Relaxed structures from a DFT study of the gas-phase insertion Al(CH3)2Cl + SiH2 → Al(SiH2CH3)(CH3)Cl

They can include metastable forms and fragments. Learned potentials proposed many of the starting structures.

A free molecule (1 Al, 2 C, 1 Cl, 8 H and 1 Si atoms, singlet), relaxed in ωB97X-D3(BJ):
13
pbc="F F F"
Al -1.12 0.137 0.114
C -2.644 0.077 -1.085
H -3.403 -0.631 -0.711
H -2.373 -0.222 -2.11
H -3.134 1.065 -1.135
C 2.323 0.117 1.103
H 3.373 -0.151 0.912
H 2.001 -0.38 2.03
H 2.269 1.203 1.273
Si 1.214 -0.384 -0.329
H 1.349 -1.851 -0.583
H 1.664 0.29 -1.584
Cl -1.52 0.73 2.107

The reactants' complex (1 Al, 2 C, 1 Cl, 8 H and 1 Si atoms, singlet), relaxed in ωB97X-D3(BJ):
13
pbc="F F F"
Al -0.169 -0.005 0.02
C 1.194 -0.611 1.261
H 0.742 -1.149 2.112
H 1.783 0.227 1.664
H 1.895 -1.31 0.773
C -1.585 -1.046 -0.807
H -2.284 -1.434 -0.046
H -1.183 -1.917 -1.351
H -2.172 -0.446 -1.52
Cl -0.974 2.042 0.585
Si 0.534 2.481 -1.137
H 0.528 0.87 -1.387
H 1.689 2.298 -0.166
